Relaxed crystal structures

Cu2Mg2O3 (Pm), relaxed in r2SCAN:
{"group": "Pm", "cell": {"a": 5.897, "b": 2.94, "c": 88.608, "beta": 90.85}, "sites": [["Cu", "1a", 0, 0, 0], ["Cu", "1a", 0.0164, 0, 0.8945], ["Cu", "1a", 0.0255, 0, 0.9516], ["Cu", "1a", 0.0763, 0, 0.8373], ["Cu", "1a", 0.1291, 0, 0.5725], ["Cu", "1a", 0.133, 0, 0.7802], ["Cu", "1a", 0.1357, 0, 0.602], ["Cu", "1a", 0.1424, 0, 0.6322], ["Cu", "1a", 0.1492, 0, 0.6623], ["Cu", "1a", 0.1559, 0, 0.6925], ["Cu", "1a", 0.1629, 0, 0.7229], ["Cu", "1a", 0.4489, 0, 0.9512], ["Cu", "1a", 0.5021, 0, 0.9999], ["Cu", "1a", 0.5229, 0, 0.8944], ["Cu", "1a", 0.5765, 0, 0.8373], ["Cu", "1a", 0.629, 0, 0.5725], ["Cu", "1a", 0.6331, 0, 0.7802], ["Cu", "1a", 0.6357, 0, 0.602], ["Cu", "1a", 0.6425, 0, 0.6322], ["Cu", "1a", 0.6492, 0, 0.6623], ["Cu", "1a", 0.6561, 0, 0.6925], ["Cu", "1a", 0.6623, 0, 0.7229], ["Cu", "1b", 0.2477, 0.5, 0.9737], ["Cu", "1b", 0.2493, 0.5, 0.9218], ["Cu", "1b", 0.298, 0.5, 0.8658], ["Cu", "1b", 0.3547, 0.5, 0.8087], ["Cu", "1b", 0.3743, 0.5, 0.5513], ["Cu", "1b", 0.3824, 0.5, 0.5873], ["Cu", "1b", 0.3891, 0.5, 0.6173], ["Cu", "1b", 0.3958, 0.5, 0.6473], ["Cu", "1b", 0.4003, 0.5, 0.7515], ["Cu", "1b", 0.4026, 0.5, 0.6773], ["Cu", "1b", 0.4092, 0.5, 0.7071], ["Cu", "1b", 0.7465, 0.5, 0.9735], ["Cu", "1b", 0.7497, 0.5, 0.9245], ["Cu", "1b", 0.7982, 0.5, 0.8659], ["Cu", "1b", 0.8548, 0.5, 0.8087], ["Cu", "1b", 0.8743, 0.5, 0.5513], ["Cu", "1b", 0.8824, 0.5, 0.5873], ["Cu", "1b", 0.8891, 0.5, 0.6173], ["Cu", "1b", 0.8958, 0.5, 0.6473], ["Cu", "1b", 0.9004, 0.5, 0.7515], ["Cu", "1b", 0.9025, 0.5, 0.6773], ["Cu", "1b", 0.9093, 0.5, 0.7071], ["Mg", "1a", 0.012, 0, 0.0489], ["Mg", "1a", 0.0226, 0, 0.0966], ["Mg", "1a", 0.0333, 0, 0.1444], ["Mg", "1a", 0.0439, 0, 0.1921], ["Mg", "1a", 0.0546, 0, 0.2398], ["Mg", "1a", 0.0653, 0, 0.2876], ["Mg", "1a", 0.0759, 0, 0.3353], ["Mg", "1a", 0.0866, 0, 0.383], ["Mg", "1a", 0.0973, 0, 0.4308], ["Mg", "1a", 0.108, 0, 0.4785], ["Mg", "1a", 0.1187, 0, 0.5264], ["Mg", "1a", 0.5118, 0, 0.0489], ["Mg", "1a", 0.5226, 0, 0.0966], ["Mg", "1a", 0.5333, 0, 0.1444], ["Mg", "1a", 0.5439, 0, 0.1921], ["Mg", "1a", 0.5546, 0, 0.2398], ["Mg", "1a", 0.5653, 0, 0.2876], ["Mg", "1a", 0.5759, 0, 0.3353], ["Mg", "1a", 0.5866, 0, 0.383], ["Mg", "1a", 0.5973, 0, 0.4308], ["Mg", "1a", 0.608, 0, 0.4785], ["Mg", "1a", 0.6187, 0, 0.5264], ["Mg", "1b", 0.2575, 0.5, 0.0248], ["Mg", "1b", 0.2671, 0.5, 0.0727], ["Mg", "1b", 0.2779, 0.5, 0.1205], ["Mg", "1b", 0.2886, 0.5, 0.1682], ["Mg", "1b", 0.2993, 0.5, 0.216], ["Mg", "1b", 0.3099, 0.5, 0.2637], ["Mg", "1b", 0.3206, 0.5, 0.3114], ["Mg", "1b", 0.3313, 0.5, 0.3592], ["Mg", "1b", 0.3419, 0.5, 0.4069], ["Mg", "1b", 0.3526, 0.5, 0.4546], ["Mg", "1b", 0.3633, 0.5, 0.5024], ["Mg", "1b", 0.7555, 0.5, 0.0248], ["Mg", "1b", 0.7674, 0.5, 0.0727], ["Mg", "1b", 0.7779, 0.5, 0.1205], ["Mg", "1b", 0.7886, 0.5, 0.1682], ["Mg", "1b", 0.7993, 0.5, 0.216], ["Mg", "1b", 0.8099, 0.5, 0.2637], ["Mg", "1b", 0.8206, 0.5, 0.3114], ["Mg", "1b", 0.8313, 0.5, 0.3592], ["Mg", "1b", 0.8419, 0.5, 0.4069], ["Mg", "1b", 0.8526, 0.5, 0.4546], ["Mg", "1b", 0.8633, 0.5, 0.5024], ["O", "1a", 0.0076, 0, 0.0249], ["O", "1a", 0.0172, 0, 0.0728], ["O", "1a", 0.0279, 0, 0.1205], ["O", "1a", 0.0386, 0, 0.1683], ["O", "1a", 0.0493, 0, 0.216], ["O", "1a", 0.0599, 0, 0.2637], ["O", "1a", 0.0706, 0, 0.3115], ["O", "1a", 0.0813, 0, 0.3592], ["O", "1a", 0.0919, 0, 0.4069], ["O", "1a", 0.1026, 0, 0.4547], ["O", "1a", 0.1133, 0, 0.5024], ["O", "1a", 0.1241, 0, 0.5507], ["O", "1a", 0.2311, 0, 0.9357], ["O", "1a", 0.2666, 0, 0.88], ["O", "1a", 0.2729, 0, 0.9079], ["O", "1a", 0.3235, 0, 0.823], ["O", "1a", 0.3293, 0, 0.8515], ["O", "1a", 0.3803, 0, 0.7659], ["O", "1a", 0.3858, 0, 0.7944], ["O", "1a", 0.4163, 0, 0.7375], ["O", "1a", 0.5056, 0, 0.0253], ["O", "1a", 0.5173, 0, 0.0728], ["O", "1a", 0.5187, 0, 0.9721], ["O", "1a", 0.5279, 0, 0.1205], ["O", "1a", 0.5386, 0, 0.1683], ["O", "1a", 0.5493, 0, 0.216], ["O", "1a", 0.5599, 0, 0.2637], ["O", "1a", 0.5706, 0, 0.3115], ["O", "1a", 0.5813, 0, 0.3592], ["O", "1a", 0.5919, 0, 0.4069], ["O", "1a", 0.6026, 0, 0.4547], ["O", "1a", 0.6133, 0, 0.5024], ["O", "1a", 0.6242, 0, 0.5507], ["O", "1a", 0.7352, 0, 0.9394], ["O", "1a", 0.7672, 0, 0.8803], ["O", "1a", 0.7712, 0, 0.9096], ["O", "1a", 0.8238, 0, 0.823], ["O", "1a", 0.829, 0, 0.8516], ["O", "1a", 0.8804, 0, 0.7659], ["O", "1a", 0.8858, 0, 0.7945], ["O", "1a", 0.9162, 0, 0.7374], ["O", "1a", 0.9753, 0, 0.9728], ["O", "1b", 0.2571, 0.5, 0.9993], ["O", "1b", 0.2612, 0.5, 0.0489], ["O", "1b", 0.2726, 0.5, 0.0966], ["O", "1b", 0.2833, 0.5, 0.1444], ["O", "1b", 0.2939, 0.5, 0.1921], ["O", "1b", 0.3046, 0.5, 0.2399], ["O", "1b", 0.3153, 0.5, 0.2876], ["O", "1b", 0.3259, 0.5, 0.3353], ["O", "1b", 0.3366, 0.5, 0.3831], ["O", "1b", 0.3473, 0.5, 0.4308], ["O", "1b", 0.358, 0.5, 0.4785], ["O", "1b", 0.3686, 0.5, 0.5263], ["O", "1b", 0.7454, 0.5, 0.0004], ["O", "1b", 0.7626, 0.5, 0.0489], ["O", "1b", 0.7726, 0.5, 0.0966], ["O", "1b", 0.7833, 0.5, 0.1444], ["O", "1b", 0.7939, 0.5, 0.1921], ["O", "1b", 0.8046, 0.5, 0.2399], ["O", "1b", 0.8153, 0.5, 0.2876], ["O", "1b", 0.8259, 0.5, 0.3353], ["O", "1b", 0.8366, 0.5, 0.3831], ["O", "1b", 0.8473, 0.5, 0.4308], ["O", "1b", 0.858, 0.5, 0.4785], ["O", "1b", 0.8686, 0.5, 0.5263]]}

Cu2Mg2O3 (Pmn21), relaxed in r2SCAN:
{"group": "Pmn2_1", "cell": {"a": 4.088, "b": 33.303, "c": 3.015}, "sites": [["Cu", "2a", 0, 0.0033, 0.0021], ["Cu", "2a", 0, 0.0621, 0.5], ["Cu", "2a", 0, 0.7025, 0.0271], ["Cu", "2a", 0, 0.7944, 0.0306], ["Cu", "2a", 0, 0.886, 1.0063], ["Cu", "2a", 0, 0.9465, 0.5043], ["Mg", "2a", 0, 0.1603, 0.0044], ["Mg", "2a", 0, 0.2514, 0.0394], ["Mg", "2a", 0, 0.3425, 0.9764], ["Mg", "2a", 0, 0.4326, 0.9492], ["Mg", "2a", 0, 0.5224, 0.9496], ["Mg", "2a", 0, 0.6121, 0.9489], ["O", "2a", 0, 0.1189, 0.499], ["O", "2a", 0, 0.2065, 0.532], ["O", "2a", 0, 0.2966, 0.522], ["O", "2a", 0, 0.3876, 0.4504], ["O", "2a", 0, 0.4775, 0.4496], ["O", "2a", 0, 0.5672, 0.4498], ["O", "2a", 0, 0.6558, 0.4358], ["O", "2a", 0, 0.7485, 0.626], ["O", "2a", 0, 0.8393, 0.4558]]}
